Relaxed structures: Fm-3m TiC(100) on Pbcn Rh2S3(100)

4 cells of TiC(100) on 1 of Rh2S3(100), with [01-1] along [010]; the film is strained by +0.4% and −2.1% in the plane and +0.6% along its normal. The learned potential PET-MAD placed the film on the substrate, for up to three pairs of terminations. DFT then relaxed up to 6 Å on each side of the interface, with the rest of the substrate held and the rest of the film rigid, and the same atoms of each slab alone.

The interface (24 C, 24 Rh, 36 S and 24 Ti atoms), relaxed in r2SCAN+rVV10:
108
Lattice="5.9894 0 0 0 6.1446 0 0 0 50.4" pbc="T T F"
S 3.631 0.635 7.017
S 2.353 3.712 7.016
Rh 4.384 2.778 7.536
Rh 1.596 5.851 7.536
S 0.33 1.489 8.254
S 5.654 4.557 8.253
Rh 4.485 0.188 9.22
Rh 1.502 3.262 9.223
S 3.618 2.393 9.645
S 2.368 5.468 9.644
S 0.655 2.417 11.249
S 5.334 5.49 11.249
Rh 1.482 0.196 11.63
Rh 4.507 3.269 11.631
S 3.283 1.536 12.54
S 2.706 4.608 12.54
Rh 1.489 2.872 13.446
Rh 4.5 5.944 13.446
S 0.654 0.655 13.828
S 5.335 3.727 13.828
S 3.648 0.655 15.496
S 2.341 3.727 15.496
Rh 4.484 2.872 15.878
Rh 1.505 5.944 15.878
S 0.288 1.536 16.783
S 5.701 4.608 16.783
Rh 4.484 0.201 17.689
Rh 1.505 3.273 17.689
S 3.648 2.418 18.071
S 2.341 5.49 18.071
S 0.654 2.418 19.739
S 5.335 5.49 19.739
Rh 1.489 0.201 20.12
Rh 4.5 3.273 20.12
S 3.283 1.536 21.026
S 2.706 4.608 21.026
Rh 1.489 2.872 21.932
Rh 4.5 5.944 21.932
S 0.654 0.655 22.313
S 5.335 3.727 22.313
S 3.648 0.655 23.981
S 2.341 3.727 23.981
Rh 4.484 2.872 24.363
Rh 1.505 5.944 24.363
S 0.288 1.536 25.269
S 5.701 4.608 25.269
Rh 4.48 0.196 26.171
Rh 1.51 3.268 26.171
S 3.638 2.399 26.562
S 2.352 5.471 26.562
S 0.666 2.403 28.203
S 5.325 5.476 28.203
Rh 1.524 0.168 28.605
Rh 4.467 3.241 28.605
S 3.301 1.494 29.601
S 2.691 4.566 29.601
Rh 1.408 2.81 30.485
Rh 4.583 5.882 30.485
S 0.735 0.555 30.774
S 5.256 3.628 30.773
C 1.492 0.072 32.308
C 4.5 3.144 32.308
C 4.461 0.064 32.613
Ti 3.003 1.599 32.587
C 1.53 3.136 32.613
Ti 2.988 4.671 32.587
Ti 5.967 1.653 32.727
Ti 0.025 4.725 32.727
C 3.002 1.624 34.692
C 2.99 4.696 34.692
Ti 1.488 0.092 34.816
Ti 4.469 0.085 34.753
C 0.005 1.621 34.755
Ti 1.523 3.157 34.753
Ti 4.503 3.164 34.816
C 5.987 4.693 34.755
C 1.499 0.088 36.888
C 4.489 0.085 36.91
Ti 0.003 1.623 36.928
Ti 2.997 1.624 36.923
C 1.502 3.157 36.91
C 4.493 3.161 36.888
Ti -0.001 4.695 36.928
Ti 2.995 4.696 36.923
Ti 1.498 0.088 39.075
Ti 4.493 0.088 39.075
C 0.001 1.622 39.084
C 2.996 1.622 39.084
Ti 1.498 3.16 39.075
Ti 4.493 3.16 39.075
C 0.001 4.694 39.084
C 2.996 4.694 39.084
C 1.497 0.086 41.245
C 4.492 0.086 41.245
Ti 0 1.624 41.227
Ti 2.995 1.624 41.227
C 1.497 3.158 41.245
C 4.492 3.158 41.245
Ti 0 4.696 41.227
Ti 2.995 4.696 41.227
Ti 1.497 0.087 43.325
Ti 4.492 0.087 43.325
Ti 1.497 3.159 43.325
Ti 4.492 3.159 43.325
C 0.001 1.622 43.429
C 2.995 1.622 43.429
C 0.001 4.695 43.429
C 2.995 4.695 43.429

The strained slab of Fm-3m TiC(100) alone (24 C and 24 Ti atoms), relaxed in r2SCAN+rVV10:
48
Lattice="5.9894 0 0 0 6.1446 0 0 0 24" pbc="T T F"
C 1.498 0.071 6.55
C 4.493 0.072 6.55
C 1.498 3.144 6.55
C 4.493 3.144 6.55
Ti 0.001 1.608 6.653
Ti 2.995 1.608 6.653
Ti 0.001 4.68 6.653
Ti 2.996 4.68 6.653
C 0.001 1.608 8.737
C 2.996 1.608 8.737
C 0.001 4.68 8.737
C 2.996 4.68 8.737
Ti 1.498 0.071 8.769
Ti 4.493 0.071 8.769
Ti 1.498 3.144 8.769
Ti 4.493 3.144 8.769
C 1.498 0.071 10.907
C 4.493 0.071 10.907
Ti 0.001 1.607 10.922
Ti 2.996 1.607 10.922
C 1.498 3.144 10.907
C 4.493 3.144 10.907
Ti 0.001 4.68 10.922
Ti 2.996 4.68 10.922
Ti 1.498 0.072 13.082
Ti 4.493 0.072 13.082
C 0.001 1.606 13.091
C 2.996 1.606 13.091
Ti 1.498 3.145 13.082
Ti 4.493 3.145 13.082
C 0.001 4.678 13.091
C 2.996 4.678 13.091
Ti 0.001 1.608 15.233
Ti 2.995 1.608 15.233
Ti 0.001 4.68 15.233
Ti 2.995 4.68 15.233
C 1.497 0.07 15.252
C 4.492 0.07 15.252
C 1.497 3.142 15.252
C 4.492 3.142 15.252
Ti 1.497 0.071 17.331
Ti 4.492 0.071 17.331
Ti 1.497 3.143 17.331
Ti 4.492 3.143 17.331
C 0.001 1.607 17.436
C 2.995 1.607 17.436
C 0.001 4.679 17.436
C 2.995 4.679 17.436
